Relaxed structures from a DFT study of Cl on S's site beside a vacancy of S across the layer in free-standing monolayer 2H-WS2

They can include metastable forms and reference structures, such as a clean host or a free molecule. Learned potentials proposed many of the starting structures, and made any amorphous part.

A slab (ClS70W36, charge -1), relaxed in HSE06:
107
Lattice="18.9535 0 0 -9.4768 16.4142 0 0 0 19" pbc="T T F"
S 6.29 1.829 7.835
S 9.476 1.82 7.811
S 12.662 1.813 7.824
S 14.256 4.534 7.822
S 4.728 4.552 7.849
S 7.897 4.558 7.807
S 11.071 4.551 7.798
S -3.128 7.251 7.816
S 3.15 7.264 7.834
S 6.316 7.295 7.806
S 9.484 7.299 7.79
S 12.653 7.288 7.793
S -4.734 10.033 7.8
S -1.575 10.01 7.815
S 1.576 10.008 7.821
S 4.735 10.031 7.81
S 7.899 10.049 7.796
S 11.06 10.051 7.792
S -6.339 12.816 7.815
S -3.173 12.779 7.815
S -0.006 12.762 7.816
S 3.158 12.766 7.822
S 6.323 12.796 7.823
S 9.476 12.818 7.82
S -1.598 15.509 7.822
S 1.579 15.5 7.822
S 4.746 15.507 7.848
S 15.871 1.779 7.856
S 3.067 1.865 7.908
S -1.506 4.398 7.916
S 1.571 4.447 7.913
S 0.012 7.228 7.854
S -4.785 15.544 7.854
S 7.899 15.599 7.856
S -7.994 15.652 7.914
W 11.066 8.214 9.343
W 6.308 0.006 9.393
W 9.471 -0.001 9.373
W 4.74 2.745 9.425
W 7.9 2.738 9.371
W 11.064 2.733 9.363
W 14.234 2.72 9.395
W -3.135 5.436 9.394
W 0.04 5.424 9.448
W 3.169 5.464 9.425
W 6.331 5.478 9.375
W 9.489 5.474 9.351
W 12.651 5.464 9.356
W -4.724 8.197 9.353
W -1.571 8.184 9.38
W 1.58 8.191 9.391
W 4.742 8.207 9.37
W 7.906 8.217 9.35
W -3.16 10.941 9.361
W -0.003 10.933 9.371
W 3.155 10.936 9.372
W -6.319 10.961 9.353
W 6.32 10.953 9.362
W 9.479 10.962 9.354
W -7.914 13.72 9.392
W -4.751 13.695 9.38
W -1.587 13.679 9.372
W 1.572 13.673 9.376
W 4.732 13.677 9.389
W 7.895 13.706 9.393
W 3.154 16.409 9.39
W 6.296 16.405 9.448
W 3.147 0.058 9.45
W 18.808 0.134 9.476
W 17.399 2.544 9.484
W 1.586 2.724 9.566
S 9.483 1.828 10.924
S 12.628 1.827 10.937
S 7.92 4.569 10.921
S 11.066 4.564 10.911
S 14.218 4.56 10.93
S -3.157 7.28 10.929
S 6.337 7.31 10.92
S 9.49 7.304 10.902
S 12.642 7.297 10.903
S -4.743 10.028 10.908
S -1.586 10.023 10.924
S 1.577 10.027 10.934
S 4.746 10.034 10.922
S 7.907 10.039 10.91
S 11.06 10.038 10.902
S -6.33 12.777 10.928
S -3.167 12.762 10.924
S -0.01 12.759 10.929
S 3.148 12.754 10.935
S 6.32 12.761 10.935
S 9.479 12.773 10.928
S -1.581 15.499 10.935
S 1.564 15.496 10.936
S 3.219 1.839 11.041
S 6.343 1.831 10.952
S 15.762 1.82 11.018
S -1.58 4.502 10.971
S 1.622 4.594 11.036
S 4.776 4.581 10.963
S 0.001 7.288 10.96
S 3.177 7.31 10.951
S -7.948 15.535 10.968
S -4.739 15.503 10.963
S 4.699 15.479 10.975
S 7.884 15.484 11.011
Cl 0.024 1.841 11.21

A slab (ClS70W36, charge -2, net moment 1 μB), relaxed in r2SCAN+rVV10:
107
Lattice="19.0199 0 0 -9.5099 16.4717 0 0 0 19" pbc="T T F"
S 6.31 1.831 7.824
S 9.508 1.826 7.8
S 12.704 1.819 7.815
S 15.919 1.8 7.837
S 4.741 4.567 7.839
S 7.921 4.573 7.796
S 11.111 4.569 7.79
S 14.306 4.552 7.82
S -3.14 7.276 7.811
S 0.007 7.252 7.847
S 3.156 7.292 7.824
S 6.336 7.319 7.796
S 9.516 7.325 7.783
S 12.696 7.315 7.788
S -1.582 10.044 7.806
S 1.579 10.043 7.81
S -4.75 10.067 7.795
S 4.751 10.067 7.801
S 7.927 10.084 7.791
S 11.098 10.085 7.788
S -3.184 12.82 7.806
S -0.007 12.806 7.806
S 3.166 12.809 7.808
S 6.346 12.843 7.816
S -6.359 12.856 7.81
S 9.51 12.865 7.819
S -4.805 15.594 7.848
S -1.605 15.56 7.811
S 1.583 15.553 7.809
S 4.772 15.567 7.844
S 3.078 1.866 7.891
S -1.516 4.412 7.913
S 1.572 4.469 7.896
S -8.017 15.694 7.903
S 7.94 15.651 7.853
W 9.517 5.492 9.346
W 7.93 8.241 9.345
W 11.104 8.241 9.341
W 6.329 0.002 9.386
W 15.843 0.015 9.44
W 3.152 0.06 9.444
W 4.75 2.749 9.417
W 7.926 2.747 9.363
W 11.099 2.742 9.357
W 14.285 2.728 9.392
W 0.043 5.44 9.444
W -3.146 5.457 9.395
W 3.173 5.483 9.417
W 6.349 5.496 9.368
W 12.695 5.486 9.354
W -4.742 8.225 9.352
W -1.578 8.215 9.377
W 1.58 8.22 9.385
W 4.757 8.235 9.362
W -6.34 10.996 9.352
W -3.169 10.979 9.358
W -0.004 10.97 9.366
W 3.163 10.976 9.364
W 6.34 10.991 9.357
W 9.513 11.002 9.353
W -4.764 13.739 9.377
W -1.594 13.724 9.366
W 1.578 13.721 9.368
W 4.741 13.722 9.382
W -7.937 13.763 9.393
W 7.923 13.759 9.392
W -0.006 16.469 9.365
W 3.162 16.461 9.382
W 18.901 0.127 9.474
W 17.444 2.55 9.481
W 1.604 2.745 9.551
S 6.362 1.834 10.946
S 9.513 1.833 10.919
S 12.669 1.831 10.934
S 7.942 4.583 10.917
S 11.102 4.579 10.909
S 14.266 4.575 10.931
S -3.167 7.306 10.931
S 3.184 7.336 10.945
S 6.355 7.333 10.917
S 9.52 7.327 10.901
S 12.684 7.322 10.906
S -4.758 10.063 10.91
S -1.591 10.059 10.924
S 1.582 10.062 10.931
S 4.76 10.069 10.918
S 7.932 10.072 10.908
S 11.098 10.071 10.904
S -6.348 12.819 10.931
S -3.175 12.805 10.925
S -0.009 12.804 10.925
S 3.155 12.798 10.932
S 6.339 12.808 10.932
S 9.511 12.818 10.93
S 1.569 15.55 10.932
S -1.587 15.553 10.931
S 3.227 1.845 11.04
S 15.808 1.827 11.025
S -1.587 4.515 10.97
S 1.627 4.612 11.036
S 4.788 4.594 10.957
S -0.001 7.312 10.959
S 4.725 15.539 10.962
S 7.909 15.541 11.009
S -7.966 15.582 10.973
S -4.757 15.557 10.959
Cl 0.037 1.853 11.217

A slab (ClS70W36, charge -2, net moment 1 μB), relaxed in r2SCAN+rVV10:
107
Lattice="19.0199 0 0 -9.5099 16.4717 0 0 0 19" pbc="T T F"
S 3.104 1.802 7.836
S 6.316 1.82 7.816
S 9.511 1.826 7.801
S 12.708 1.831 7.825
S 4.715 4.552 7.821
S 7.909 4.569 7.791
S 11.098 4.573 7.797
S 14.279 4.566 7.84
S -0.008 7.249 7.847
S -3.157 7.29 7.824
S 3.14 7.275 7.812
S 6.324 7.315 7.788
S 9.504 7.325 7.783
S 12.683 7.319 7.796
S -1.58 10.041 7.81
S 1.581 10.042 7.806
S -4.752 10.067 7.801
S 4.749 10.066 7.795
S 7.921 10.086 7.788
S 11.092 10.085 7.79
S -6.347 12.845 7.815
S -3.167 12.809 7.808
S 0.005 12.805 7.806
S 3.181 12.819 7.806
S 6.357 12.856 7.81
S 9.509 12.867 7.818
S -4.772 15.568 7.844
S -1.585 15.553 7.809
S 1.602 15.559 7.811
S 4.801 15.593 7.848
S 15.937 1.862 7.889
S 1.519 4.409 7.916
S -1.573 4.463 7.901
S -7.944 15.658 7.856
S 8.01 15.696 7.9
W 9.502 5.492 9.346
W 7.916 8.242 9.341
W 11.09 8.242 9.345
W 3.181 0.021 9.44
W 12.688 0.001 9.386
W 15.862 0.059 9.445
W 4.737 2.729 9.394
W 7.921 2.742 9.358
W 11.093 2.747 9.363
W 14.268 2.748 9.417
W -0.04 5.436 9.445
W 3.148 5.457 9.396
W 6.326 5.486 9.355
W 12.67 5.496 9.368
W 15.846 5.481 9.418
W -1.581 8.218 9.385
W 1.577 8.213 9.377
W 4.742 8.225 9.352
W 14.262 8.235 9.362
W -6.341 10.992 9.356
W -3.164 10.976 9.364
W 0.003 10.969 9.366
W 3.168 10.978 9.358
W 6.339 10.996 9.351
W 9.506 11.004 9.352
W -4.742 13.722 9.381
W -1.58 13.72 9.368
W 1.592 13.723 9.366
W 4.761 13.738 9.377
W -7.925 13.762 9.39
W 7.935 13.765 9.391
W -3.163 16.462 9.382
W 0.005 16.469 9.365
W 0.106 0.137 9.47
W 1.587 2.549 9.487
W 17.408 2.732 9.553
S 6.353 1.83 10.935
S 9.506 1.833 10.92
S 12.656 1.834 10.946
S 4.756 4.576 10.933
S 7.918 4.58 10.91
S 11.077 4.583 10.917
S -3.185 7.334 10.946
S 3.167 7.306 10.932
S 6.336 7.323 10.906
S 9.499 7.328 10.901
S 12.664 7.333 10.917
S -4.761 10.069 10.917
S -1.583 10.061 10.931
S 1.59 10.058 10.924
S 4.757 10.063 10.91
S 7.922 10.072 10.903
S 11.087 10.074 10.907
S -6.341 12.811 10.931
S -3.157 12.798 10.932
S 0.007 12.803 10.925
S 3.173 12.804 10.925
S 6.347 12.819 10.93
S 9.508 12.821 10.928
S -1.57 15.549 10.932
S 1.584 15.551 10.932
S 3.218 1.827 11.031
S 15.787 1.843 11.044
S 1.589 4.515 10.973
S -1.627 4.607 11.035
S 14.231 4.594 10.958
S 0 7.309 10.958
S -7.913 15.547 11.004
S -4.726 15.539 10.962
S 4.753 15.555 10.96
S 7.963 15.583 10.973
Cl -0.036 1.855 11.217

A slab (ClS70W36, charge -2, net moment 3 μB), relaxed in r2SCAN+rVV10:
107
Lattice="19.0199 0 0 -9.5099 16.4717 0 0 0 19" pbc="T T F"
S 6.303 1.829 7.825
S 9.509 1.829 7.808
S 12.719 1.829 7.825
S 4.724 4.557 7.837
S 7.915 4.569 7.802
S 11.106 4.57 7.803
S 14.297 4.557 7.835
S -3.15 7.289 7.824
S 3.151 7.288 7.825
S 6.33 7.314 7.802
S 9.51 7.32 7.794
S 12.692 7.314 7.804
S -4.754 10.066 7.808
S -1.582 10.051 7.816
S 1.583 10.052 7.816
S 4.754 10.065 7.808
S 7.926 10.077 7.803
S 11.096 10.079 7.803
S -6.358 12.843 7.823
S -3.181 12.821 7.816
S 0 12.811 7.812
S 3.182 12.819 7.816
S 6.359 12.844 7.825
S 9.511 12.847 7.835
S -1.598 15.561 7.816
S 1.598 15.562 7.816
S 3.06 1.842 7.889
S 15.961 1.84 7.888
S -1.537 4.468 7.894
S 1.541 4.474 7.889
S -0.001 7.267 7.854
S -4.802 15.582 7.854
S 4.8 15.582 7.854
S 7.989 15.646 7.888
S -7.994 15.651 7.894
W 3.138 0.024 9.446
W 6.33 0.004 9.387
W 9.51 0 9.368
W 12.69 0.003 9.387
W 15.884 0.018 9.446
W 4.734 2.738 9.411
W 7.915 2.743 9.366
W 11.105 2.741 9.366
W 14.289 2.741 9.409
W 0.005 5.45 9.446
W -3.156 5.475 9.409
W 3.154 5.474 9.411
W 6.335 5.487 9.369
W 9.508 5.489 9.355
W 12.688 5.486 9.368
W -4.745 8.229 9.366
W -1.586 8.225 9.387
W 1.584 8.224 9.387
W 4.749 8.227 9.366
W 7.924 8.234 9.355
W 11.096 8.236 9.355
W -6.34 10.992 9.366
W -3.169 10.981 9.368
W 0 10.978 9.371
W 3.17 10.98 9.368
W 6.342 10.991 9.366
W 9.511 10.989 9.368
W -7.93 13.746 9.409
W -4.765 13.73 9.386
W -1.587 13.727 9.371
W 1.587 13.727 9.371
W 4.763 13.733 9.387
W 7.934 13.748 9.409
W -0.01 0.063 9.513
W -1.534 2.704 9.513
W 1.543 2.721 9.518
S 6.346 1.833 10.945
S 9.509 1.833 10.921
S 12.677 1.833 10.943
S 4.764 4.58 10.949
S 7.929 4.576 10.92
S 11.092 4.577 10.918
S 14.256 4.581 10.949
S -3.174 7.323 10.945
S 3.176 7.324 10.945
S 6.343 7.323 10.92
S 9.51 7.32 10.911
S 12.679 7.322 10.918
S -4.758 10.064 10.922
S -1.585 10.068 10.932
S 1.587 10.069 10.933
S 4.758 10.063 10.921
S 7.926 10.062 10.918
S 11.096 10.064 10.918
S -6.34 12.805 10.945
S -3.168 12.809 10.932
S 0 12.811 10.928
S 3.169 12.807 10.932
S 6.341 12.806 10.943
S 9.511 12.8 10.949
S -1.581 15.556 10.932
S 1.582 15.557 10.932
S 3.189 1.837 11.023
S 15.833 1.837 11.019
S -1.598 4.58 11.014
S 1.602 4.588 11.023
S -0.001 7.324 10.96
S -7.927 15.542 11.014
S 7.923 15.537 11.019
S -4.752 15.553 10.96
S 4.75 15.553 10.961
Cl 0.006 1.833 11.206

A slab (ClS70W36, charge -2, net moment 1 μB), relaxed in HSE06:
107
Lattice="18.9535 0 0 -9.4768 16.4142 0 0 0 19" pbc="T T F"
S 6.291 1.812 7.827
S 9.478 1.819 7.811
S 12.664 1.825 7.834
S 4.696 4.536 7.834
S 7.881 4.552 7.802
S 11.058 4.557 7.808
S -3.146 7.269 7.834
S 3.131 7.253 7.825
S 6.301 7.288 7.803
S 9.47 7.299 7.796
S 12.638 7.295 7.808
S -4.735 10.032 7.811
S -1.573 10.011 7.821
S 1.578 10.011 7.819
S 4.735 10.032 7.809
S 7.894 10.049 7.803
S 11.054 10.049 7.803
S -6.323 12.796 7.827
S -3.155 12.765 7.818
S 0.008 12.761 7.817
S 3.174 12.776 7.819
S 6.339 12.81 7.825
S 9.476 12.816 7.834
S -1.577 15.498 7.818
S 1.599 15.506 7.821
S 3.085 1.794 7.854
S 15.885 1.861 7.904
S 1.512 4.407 7.924
S -1.568 4.462 7.904
S 14.228 4.551 7.85
S -0.007 7.232 7.86
S -4.757 15.512 7.856
S 4.788 15.539 7.86
S -7.911 15.584 7.859
S 7.991 15.633 7.921
W 3.162 0.003 9.449
W 12.645 0.002 9.392
W 4.719 2.718 9.4
W 7.891 2.732 9.364
W 11.055 2.737 9.369
W 14.216 2.74 9.423
W 3.135 5.441 9.405
W 6.303 5.464 9.363
W 9.467 5.473 9.354
W 12.625 5.477 9.374
W 15.791 5.468 9.423
W -4.741 8.208 9.369
W -1.577 8.196 9.392
W 1.574 8.19 9.387
W 4.725 8.198 9.363
W 7.889 8.211 9.351
W 11.05 8.214 9.354
W -3.152 10.938 9.371
W 0.004 10.934 9.373
W 3.16 10.941 9.368
W -6.318 10.95 9.364
W 6.318 10.957 9.363
W 9.475 10.959 9.364
W -7.894 13.705 9.401
W -4.724 13.674 9.388
W -1.571 13.673 9.374
W 1.588 13.678 9.373
W 4.749 13.691 9.386
W 7.91 13.712 9.405
W -3.148 16.403 9.388
W 0.007 16.41 9.371
W 0.128 0.096 9.493
W 15.812 0.058 9.452
W 1.568 2.565 9.493
W -0.044 5.427 9.452
W 17.352 2.749 9.558
S 6.327 1.823 10.936
S 9.473 1.825 10.921
S 12.613 1.828 10.948
S 4.737 4.558 10.936
S 7.89 4.561 10.914
S 11.038 4.566 10.92
S -3.175 7.313 10.948
S 3.156 7.283 10.938
S 6.314 7.295 10.911
S 9.467 7.3 10.906
S 12.621 7.307 10.92
S -4.742 10.033 10.922
S -1.576 10.03 10.934
S 1.585 10.027 10.93
S 4.741 10.028 10.917
S 7.895 10.034 10.911
S 11.051 10.036 10.914
S -6.313 12.76 10.936
S -3.143 12.754 10.935
S 0.009 12.761 10.928
S 3.164 12.762 10.93
S 6.325 12.773 10.938
S 9.477 12.769 10.937
S -1.562 15.494 10.935
S 1.581 15.499 10.934
S 3.203 1.815 11.027
S 15.733 1.838 11.041
S 1.578 4.51 10.98
S -1.623 4.605 11.041
S 14.181 4.578 10.958
S -0.001 7.292 10.962
S -7.869 15.472 11.024
S -4.706 15.483 10.964
S 4.739 15.504 10.961
S 7.934 15.525 10.983
Cl -0.036 1.844 11.204

A slab (ClS70W36, charge -2, net moment 1 μB), relaxed in HSE06:
107
Lattice="18.9535 0 0 -9.4768 16.4142 0 0 0 19" pbc="T T F"
S 6.281 1.813 7.827
S 9.473 1.818 7.81
S 12.662 1.824 7.832
S 4.693 4.532 7.832
S 7.878 4.551 7.802
S 11.056 4.556 7.806
S 14.229 4.55 7.847
S -3.146 7.267 7.831
S 3.133 7.261 7.823
S 6.299 7.287 7.801
S 9.468 7.297 7.793
S 12.638 7.293 7.804
S -4.733 10.029 7.807
S -1.572 10.013 7.817
S 1.58 10.016 7.816
S 4.738 10.037 7.807
S 7.893 10.047 7.8
S 11.053 10.045 7.799
S -6.319 12.789 7.822
S -3.155 12.765 7.815
S 0.009 12.763 7.814
S 3.177 12.779 7.818
S 6.344 12.816 7.824
S 9.474 12.81 7.831
S -1.577 15.499 7.817
S 1.6 15.508 7.819
S -7.905 15.564 7.837
S 3.058 1.795 7.88
S 15.884 1.861 7.902
S 1.515 4.435 7.901
S -1.563 4.46 7.902
S -0.008 7.235 7.858
S -4.756 15.509 7.851
S 4.79 15.54 7.858
S 8.01 15.648 7.935
W 7.888 8.21 9.349
W 12.647 0.002 9.391
W 4.711 2.719 9.401
W 7.885 2.729 9.364
W 11.052 2.736 9.367
W 14.214 2.741 9.42
W -0.032 5.428 9.449
W 3.135 5.448 9.402
W 6.299 5.463 9.362
W 9.466 5.472 9.352
W 12.625 5.476 9.371
W 15.793 5.465 9.419
W -1.578 8.199 9.389
W 1.573 8.195 9.384
W 4.727 8.203 9.361
W 11.05 8.213 9.351
W 14.214 8.205 9.366
W -6.317 10.945 9.36
W -3.153 10.937 9.367
W 0.005 10.937 9.37
W 3.161 10.944 9.366
W 6.321 10.961 9.361
W 9.475 10.954 9.36
W -7.89 13.696 9.397
W -4.725 13.674 9.385
W -1.571 13.673 9.371
W 1.589 13.68 9.372
W 4.753 13.693 9.385
W 7.916 13.717 9.404
W -6.334 16.374 9.445
W -3.15 16.404 9.386
W 0.006 16.409 9.369
W 0.188 0.089 9.496
W 15.808 0.063 9.452
W 1.518 2.635 9.491
W 17.354 2.741 9.555
S 6.317 1.821 10.935
S 9.469 1.824 10.92
S 12.611 1.828 10.947
S 4.732 4.556 10.936
S 7.888 4.56 10.912
S 11.038 4.565 10.918
S -3.173 7.31 10.945
S 3.158 7.291 10.935
S 6.312 7.295 10.909
S 9.466 7.299 10.904
S 12.621 7.305 10.917
S -4.741 10.03 10.918
S -1.576 10.032 10.931
S 1.586 10.031 10.927
S 4.744 10.033 10.915
S 7.895 10.032 10.909
S 11.051 10.033 10.911
S -6.309 12.751 10.933
S -3.145 12.754 10.931
S 0.009 12.762 10.926
S 3.166 12.765 10.927
S 6.331 12.778 10.937
S 9.478 12.764 10.934
S -1.562 15.493 10.932
S 1.581 15.5 10.933
S 3.176 1.808 11.006
S 15.731 1.839 11.039
S 1.579 4.542 10.993
S -1.62 4.601 11.037
S 14.182 4.578 10.955
S -0.002 7.296 10.957
S -7.861 15.449 11.037
S -4.707 15.479 10.962
S 4.741 15.504 10.962
S 7.954 15.537 10.973
Cl -0.033 1.85 11.207

A slab (ClS70W36, charge -2, net moment 1 μB), relaxed in HSE06:
107
Lattice="18.9535 0 0 -9.4768 16.4142 0 0 0 19" pbc="T T F"
S 6.284 1.829 7.739
S 9.472 1.82 7.708
S 12.658 1.815 7.711
S 14.251 4.538 7.716
S 7.894 4.557 7.707
S 11.07 4.553 7.696
S -3.126 7.256 7.713
S 3.147 7.262 7.739
S 6.314 7.294 7.707
S 9.483 7.299 7.691
S 12.654 7.292 7.692
S -4.734 10.034 7.699
S -1.577 10.008 7.714
S 1.572 10.004 7.72
S 4.734 10.029 7.708
S 7.899 10.047 7.696
S 11.063 10.049 7.693
S -6.335 12.815 7.713
S -3.176 12.78 7.714
S -0.011 12.76 7.711
S 3.152 12.761 7.712
S 6.322 12.791 7.712
S 9.476 12.81 7.717
S -1.606 15.509 7.72
S 1.572 15.499 7.712
S 4.738 15.502 7.724
S 15.869 1.8 7.75
S 3.051 1.87 7.836
S -1.498 4.38 7.826
S 1.566 4.439 7.838
S 4.724 4.551 7.755
S 0.012 7.218 7.762
S -4.798 15.55 7.762
S 7.916 15.582 7.755
S -8.011 15.665 7.828
W 9.487 5.473 9.25
W 11.067 8.213 9.243
W 6.304 0.005 9.295
W 4.741 2.747 9.334
W 7.899 2.738 9.27
W 11.065 2.729 9.257
W 14.222 2.727 9.284
W -3.138 5.438 9.282
W 3.17 5.467 9.334
W 6.33 5.478 9.277
W 12.651 5.467 9.252
W -4.721 8.198 9.253
W -1.572 8.184 9.281
W 1.578 8.191 9.295
W 4.741 8.207 9.27
W 7.904 8.215 9.25
W -3.16 10.941 9.26
W -0.005 10.934 9.269
W 3.152 10.935 9.267
W -6.316 10.963 9.253
W 6.317 10.955 9.258
W 9.481 10.959 9.252
W -7.915 13.713 9.283
W -4.754 13.696 9.282
W -1.589 13.678 9.269
W 1.569 13.672 9.267
W 4.729 13.675 9.275
W 7.894 13.689 9.286
W -0.009 16.412 9.267
W 3.151 16.408 9.274
W 6.29 16.401 9.316
W 3.138 0.059 9.367
W 18.766 0.202 9.368
W 17.445 2.473 9.365
W 0.039 5.421 9.366
W 1.571 2.726 9.509
S 9.485 1.825 10.818
S 12.63 1.82 10.83
S 7.92 4.568 10.82
S 11.067 4.562 10.806
S 14.219 4.56 10.821
S -3.156 7.276 10.828
S 6.336 7.311 10.82
S 9.49 7.303 10.8
S 12.643 7.297 10.802
S -4.742 10.028 10.807
S -1.587 10.024 10.823
S 1.575 10.031 10.832
S 4.744 10.037 10.819
S 7.906 10.04 10.806
S 11.062 10.037 10.802
S -6.332 12.779 10.829
S -3.167 12.762 10.823
S -0.01 12.76 10.823
S 3.146 12.757 10.824
S 6.312 12.765 10.83
S 9.479 12.771 10.822
S -1.581 15.498 10.832
S 1.565 15.496 10.824
S 6.346 1.829 10.854
S 15.774 1.805 10.898
S -1.582 4.484 10.867
S 4.779 4.583 10.869
S -0.003 7.293 10.867
S 3.178 7.316 10.854
S -7.961 15.537 10.869
S -4.74 15.5 10.868
S 4.702 15.482 10.854
S 7.871 15.497 10.897
S 3.23 1.841 10.956
S 1.628 4.609 10.954
Cl 0.122 1.889 11.309

A slab (ClS70W36, charge +1), relaxed in rev-vdW-DF2:
107
Lattice="19.0394 0 0 -9.5197 16.4886 0 0 0 19" pbc="T T F"
S 6.314 1.833 7.816
S 9.52 1.831 7.8
S 12.726 1.833 7.816
S 4.737 4.566 7.819
S 7.926 4.575 7.793
S 11.114 4.576 7.793
S 14.303 4.566 7.818
S -3.158 7.299 7.816
S 0 7.274 7.842
S 3.158 7.299 7.816
S 6.339 7.323 7.793
S 9.52 7.328 7.785
S 12.701 7.323 7.793
S -4.759 10.077 7.801
S -1.585 10.061 7.812
S 1.585 10.061 7.811
S 4.76 10.076 7.8
S 7.934 10.085 7.793
S 11.106 10.085 7.793
S -3.185 12.833 7.812
S 0 12.824 7.809
S 3.186 12.833 7.812
S -6.364 12.853 7.817
S 6.364 12.852 7.816
S 9.52 12.851 7.819
S -4.806 15.599 7.843
S -1.6 15.578 7.812
S 1.601 15.578 7.812
S 4.807 15.599 7.843
S 3.063 1.843 7.884
S 15.978 1.842 7.884
S -1.54 4.479 7.884
S 1.541 4.478 7.884
S -7.998 15.664 7.884
S 7.998 15.663 7.885
W 6.334 0.007 9.395
W 9.52 0.002 9.379
W 12.707 0.006 9.395
W 7.927 2.748 9.374
W 11.113 2.749 9.374
W 4.74 2.751 9.41
W 14.3 2.75 9.41
W 0 5.45 9.449
W 3.165 5.477 9.41
W 6.344 5.494 9.374
W 9.52 5.496 9.362
W 12.696 5.494 9.375
W 15.874 5.477 9.409
W -4.757 8.238 9.374
W -1.586 8.229 9.394
W 1.586 8.229 9.394
W 4.758 8.237 9.374
W 7.933 8.244 9.363
W 11.107 8.244 9.363
W -6.351 10.998 9.374
W -3.176 10.991 9.379
W 0 10.987 9.383
W 3.176 10.99 9.379
W 6.351 10.997 9.374
W 9.52 10.996 9.375
W -4.772 13.748 9.395
W -1.591 13.742 9.383
W 1.591 13.742 9.383
W 4.773 13.748 9.395
W 7.946 13.757 9.41
W 11.094 13.758 9.411
W 3.134 0.023 9.451
W 15.906 0.023 9.45
W 0.001 0.08 9.508
W -1.518 2.709 9.507
W 1.518 2.709 9.507
S 9.52 1.837 10.948
S 7.937 4.583 10.944
S 11.102 4.584 10.944
S 6.352 7.33 10.944
S 9.52 7.328 10.937
S 12.688 7.33 10.944
S -4.765 10.073 10.948
S 4.765 10.073 10.948
S 7.934 10.071 10.945
S 11.106 10.071 10.945
S 6.351 1.839 10.966
S 12.689 1.839 10.966
S 3.175 1.856 11.029
S 15.865 1.856 11.029
S -1.608 4.569 11.028
S 1.608 4.569 11.028
S 4.773 4.588 10.971
S 14.266 4.588 10.971
S -3.181 7.328 10.965
S 0.001 7.327 10.983
S 3.182 7.328 10.965
S -1.589 10.075 10.958
S 1.59 10.075 10.958
S -6.351 12.817 10.966
S -3.175 12.822 10.958
S 0 12.824 10.955
S 3.176 12.822 10.958
S 6.351 12.817 10.966
S 9.52 12.809 10.972
S -7.952 15.56 11.03
S -4.76 15.573 10.984
S -1.586 15.575 10.958
S 1.587 15.575 10.958
S 4.761 15.572 10.984
S 7.954 15.559 11.029
Cl 0 1.833 11.215

A slab (ClS70W36, net moment 1 μB), relaxed in rev-vdW-DF2:
107
Lattice="19.0394 0 0 -9.5197 16.4886 0 0 0 19" pbc="T T F"
S 6.315 1.836 7.821
S 9.519 1.83 7.801
S 12.723 1.827 7.815
S 4.741 4.569 7.831
S 7.927 4.577 7.796
S 11.116 4.573 7.791
S 14.31 4.559 7.815
S -3.151 7.291 7.808
S 0.005 7.27 7.841
S 3.161 7.299 7.821
S 6.341 7.325 7.797
S 9.521 7.329 7.784
S 12.704 7.321 7.788
S -4.759 10.077 7.793
S -1.585 10.06 7.805
S 1.584 10.059 7.81
S 4.758 10.077 7.801
S 7.932 10.089 7.791
S 11.106 10.089 7.788
S -3.187 12.835 7.805
S -0.003 12.823 7.806
S 3.179 12.829 7.811
S -6.368 12.862 7.808
S 6.357 12.853 7.815
S 9.517 12.861 7.815
S -4.809 15.606 7.841
S -1.604 15.579 7.81
S 1.593 15.575 7.811
S 4.787 15.589 7.84
S 15.963 1.815 7.864
S 3.072 1.86 7.891
S -1.53 4.449 7.889
S 1.56 4.481 7.89
S -8.019 15.687 7.89
S 7.966 15.664 7.865
W 3.139 0.036 9.448
W 6.334 0.006 9.395
W 9.516 0.001 9.379
W 12.697 0.001 9.395
W 7.93 2.749 9.376
W 11.114 2.746 9.372
W 14.3 2.741 9.405
W 4.749 2.753 9.423
W 0.014 5.45 9.448
W -3.158 5.469 9.404
W 3.172 5.486 9.423
W 6.349 5.498 9.381
W 9.524 5.496 9.362
W 12.701 5.49 9.368
W -4.752 8.235 9.365
W -1.584 8.227 9.388
W 1.586 8.23 9.395
W 4.759 8.242 9.377
W 7.936 8.248 9.362
W 11.111 8.247 9.357
W -6.35 11.004 9.365
W -3.176 10.991 9.371
W -0.002 10.986 9.379
W 3.172 10.989 9.379
W 6.349 11 9.373
W 9.519 11.002 9.369
W -1.594 13.742 9.379
W 1.585 13.74 9.382
W 4.763 13.744 9.396
W -7.949 13.767 9.404
W -4.773 13.752 9.388
W 7.937 13.762 9.406
W 15.878 0.007 9.451
W 18.969 0.1 9.495
W 17.507 2.636 9.493
W 1.565 2.739 9.541
S 9.523 1.836 10.948
S 7.945 4.585 10.946
S 11.109 4.583 10.94
S 6.357 7.336 10.946
S 9.526 7.332 10.932
S 12.693 7.329 10.935
S -4.765 10.073 10.938
S 4.765 10.077 10.948
S 7.937 10.077 10.941
S 11.108 10.076 10.935
S 3.205 1.845 11.047
S 6.36 1.837 10.97
S 12.688 1.837 10.963
S 15.855 1.844 11.03
S -1.598 4.548 11.009
S 1.614 4.602 11.048
S 4.782 4.593 10.981
S 14.274 4.584 10.962
S -3.177 7.321 10.957
S -0.003 7.325 10.98
S 3.184 7.338 10.971
S -1.593 10.073 10.951
S 1.585 10.075 10.957
S -6.355 12.825 10.957
S -3.18 12.821 10.951
S -0.006 12.821 10.952
S 3.168 12.818 10.958
S 6.348 12.818 10.964
S 9.52 12.818 10.962
S -7.966 15.578 11.009
S -4.765 15.572 10.979
S -1.589 15.572 10.957
S 1.578 15.571 10.958
S 4.742 15.563 10.991
S 7.936 15.556 11.031
Cl 0.017 1.841 11.216
